Relaxed structures: Fm-3m PbS(110) on Pnma GeS(100)

3 cells of PbS(110) on 5 of GeS(100), with [1-10] along [001]; the film is strained by +4.9% and +1.0% in the plane and −3.3% along its normal. The learned potential PET-MAD placed the film on the substrate, for up to three pairs of terminations. DFT then relaxed up to 6 Å on each side of the interface, with the rest of the substrate held and the rest of the film rigid, and the same atoms of each slab alone.

The interface (50 Ge, 33 Pb and 83 S atoms), relaxed in r2SCAN+rVV10:
166
Lattice="0 4.4093 0 -18.0104 0 0 0 0 60.48" pbc="T T F"
Ge -15.31 2.646 6.708
Ge -11.707 2.646 6.708
Ge -8.105 2.646 6.708
Ge -4.503 2.646 6.708
Ge -0.901 2.646 6.708
S -17.108 4.247 7.019
S -13.505 4.247 7.019
S -9.903 4.247 7.019
S -6.301 4.247 7.019
S -2.699 4.247 7.019
S -15.305 2.056 9.05
S -11.703 2.056 9.05
S -8.101 2.056 9.05
S -4.499 2.056 9.05
S -0.897 2.056 9.05
Ge -17.107 0.457 9.351
Ge -13.505 0.457 9.351
Ge -9.902 0.457 9.351
Ge -6.3 0.457 9.351
Ge -2.698 0.457 9.351
Ge -15.309 3.83 12.073
Ge -11.707 3.83 12.073
Ge -8.105 3.83 12.073
Ge -4.503 3.83 12.073
Ge -0.901 3.83 12.073
S -17.11 2.235 12.368
S -13.508 2.235 12.368
S -9.906 2.235 12.368
S -6.304 2.235 12.368
S -2.702 2.235 12.368
S -15.309 0.03 14.438
S -11.707 0.03 14.438
S -8.105 0.03 14.438
S -4.503 0.03 14.438
S -0.901 0.03 14.438
Ge -17.11 1.626 14.733
Ge -13.508 1.626 14.733
Ge -9.906 1.626 14.733
Ge -6.304 1.626 14.733
Ge -2.702 1.626 14.733
Ge -15.309 2.784 17.332
Ge -11.707 2.784 17.332
Ge -8.105 2.784 17.332
Ge -4.503 2.784 17.332
Ge -0.901 2.784 17.332
S -17.11 4.379 17.628
S -13.508 4.379 17.628
S -9.906 4.379 17.628
S -6.304 4.379 17.628
S -2.702 4.379 17.628
S -15.309 2.174 19.697
S -11.707 2.174 19.697
S -8.105 2.174 19.697
S -4.503 2.174 19.697
S -0.901 2.174 19.697
Ge -17.11 0.579 19.993
Ge -13.508 0.579 19.993
Ge -9.906 0.579 19.993
Ge -6.304 0.579 19.993
Ge -2.702 0.579 19.993
Ge -15.309 3.83 22.591
Ge -11.707 3.83 22.591
Ge -8.105 3.83 22.591
Ge -4.503 3.83 22.591
Ge -0.901 3.83 22.591
S -17.11 2.235 22.887
S -13.508 2.235 22.887
S -9.906 2.235 22.887
S -6.304 2.235 22.887
S -2.702 2.235 22.887
S -15.309 0.03 24.957
S -11.707 0.03 24.957
S -8.105 0.03 24.957
S -4.503 0.03 24.957
S -0.901 0.03 24.957
Ge -17.11 1.626 25.252
Ge -13.508 1.626 25.252
Ge -9.906 1.626 25.252
Ge -6.304 1.626 25.252
Ge -2.702 1.626 25.252
Ge -15.305 2.673 27.917
Ge -8.11 2.679 27.907
Ge -4.472 2.69 27.943
Ge -0.928 2.699 27.927
Ge -11.709 2.701 27.953
S -17.113 4.268 28.247
S -6.297 4.268 28.25
S -13.514 4.272 28.283
S -9.902 4.274 28.286
S -2.701 4.28 28.305
S -8.089 2.068 30.243
S -15.329 2.07 30.258
S -11.708 2.063 30.306
S -4.52 2.076 30.293
S -0.883 2.072 30.276
Ge -17.103 0.478 30.565
Ge -13.543 0.483 30.641
Ge -9.874 0.479 30.643
Ge -6.31 0.482 30.56
Ge -2.703 0.515 30.72
S -2.571 2.505 33.534
Pb -17.89 2.583 33.462
Pb -11.873 2.644 33.543
Pb -5.955 2.642 33.479
S -14.554 2.54 33.599
S -8.625 2.564 33.628
S -17.716 0.351 35.26
S -11.706 0.427 35.33
S -5.706 0.386 35.268
Pb -2.721 0.36 35.33
Pb -14.729 0.371 35.365
Pb -8.735 0.392 35.403
S -14.468 2.546 37.604
Pb -11.733 2.542 37.571
S -2.457 2.531 37.578
Pb -17.731 2.566 37.551
S -8.452 2.555 37.612
Pb -5.717 2.573 37.555
S -17.596 0.354 39.538
Pb -14.594 0.354 39.538
S -11.592 0.354 39.538
Pb -8.591 0.354 39.538
S -5.589 0.354 39.538
Pb -2.587 0.354 39.538
Pb -17.596 2.559 41.57
S -14.594 2.559 41.57
Pb -11.592 2.559 41.57
S -8.591 2.559 41.57
Pb -5.589 2.559 41.57
S -2.587 2.559 41.57
S -17.596 0.354 43.601
Pb -14.594 0.354 43.601
S -11.592 0.354 43.601
Pb -8.591 0.354 43.601
S -5.589 0.354 43.601
Pb -2.587 0.354 43.601
Pb -17.596 2.559 45.633
S -14.594 2.559 45.633
Pb -11.592 2.559 45.633
S -8.591 2.559 45.633
Pb -5.589 2.559 45.633
S -2.587 2.559 45.633
S -17.596 0.354 47.665
Pb -14.594 0.354 47.665
S -11.592 0.354 47.665
Pb -8.591 0.354 47.665
S -5.589 0.354 47.665
Pb -2.587 0.354 47.665
Pb -17.703 2.558 49.627
S -14.444 2.56 49.593
Pb -11.699 2.558 49.627
S -8.44 2.56 49.593
Pb -5.696 2.558 49.627
S -2.437 2.56 49.593
S -17.695 0.36 51.932
Pb -14.646 0.354 51.852
S -11.691 0.36 51.932
Pb -8.642 0.354 51.852
S -5.688 0.36 51.932
Pb -2.639 0.354 51.852
S -14.817 2.557 53.614
S -8.814 2.557 53.614
S -2.811 2.557 53.614
Pb -17.465 2.565 53.703
Pb -11.462 2.565 53.703
Pb -5.458 2.565 53.703

The strained slab of Fm-3m PbS(110) alone (33 Pb and 33 S atoms), relaxed in r2SCAN+rVV10:
66
Lattice="0 4.4093 0 -18.0104 0 0 0 0 33.6" pbc="T T F"
Pb -17.921 2.565 6.705
Pb -11.918 2.564 6.704
Pb -5.913 2.564 6.705
S -14.554 2.564 6.78
S -8.549 2.564 6.78
S -2.547 2.565 6.781
S -17.699 0.361 8.466
Pb -14.723 0.36 8.543
S -11.695 0.36 8.465
Pb -8.719 0.36 8.543
S -5.692 0.36 8.466
Pb -2.716 0.361 8.544
Pb -17.748 2.562 10.768
S -14.469 2.563 10.794
Pb -11.745 2.562 10.768
S -8.465 2.563 10.795
Pb -5.741 2.562 10.768
S -2.462 2.563 10.795
S -17.629 0.358 12.736
Pb -14.627 0.358 12.736
S -11.625 0.358 12.736
Pb -8.623 0.358 12.736
S -5.622 0.358 12.736
Pb -2.62 0.358 12.736
Pb -17.629 2.562 14.767
S -14.627 2.562 14.767
Pb -11.625 2.562 14.767
S -8.623 2.562 14.767
Pb -5.622 2.562 14.767
S -2.62 2.562 14.767
S -17.629 0.358 16.799
Pb -14.627 0.358 16.799
S -11.625 0.358 16.799
Pb -8.623 0.358 16.799
S -5.622 0.358 16.799
Pb -2.62 0.358 16.799
Pb -17.629 2.562 18.831
S -14.627 2.562 18.831
Pb -11.625 2.562 18.831
S -8.623 2.562 18.831
Pb -5.622 2.562 18.831
S -2.62 2.562 18.831
S -17.629 0.358 20.862
Pb -14.627 0.358 20.862
S -11.625 0.358 20.862
Pb -8.623 0.358 20.862
S -5.622 0.358 20.862
Pb -2.62 0.358 20.862
Pb -17.735 2.561 22.825
S -14.476 2.563 22.791
Pb -11.732 2.561 22.825
S -8.473 2.563 22.791
Pb -5.728 2.561 22.825
S -2.47 2.563 22.791
Pb -14.678 0.358 25.049
Pb -8.675 0.358 25.049
Pb -2.672 0.358 25.049
S -17.727 0.364 25.13
S -11.724 0.364 25.13
S -5.72 0.364 25.13
S -14.85 2.561 26.811
S -8.847 2.561 26.811
S -2.843 2.561 26.811
Pb -17.498 2.568 26.9
Pb -11.495 2.568 26.9
Pb -5.491 2.568 26.9
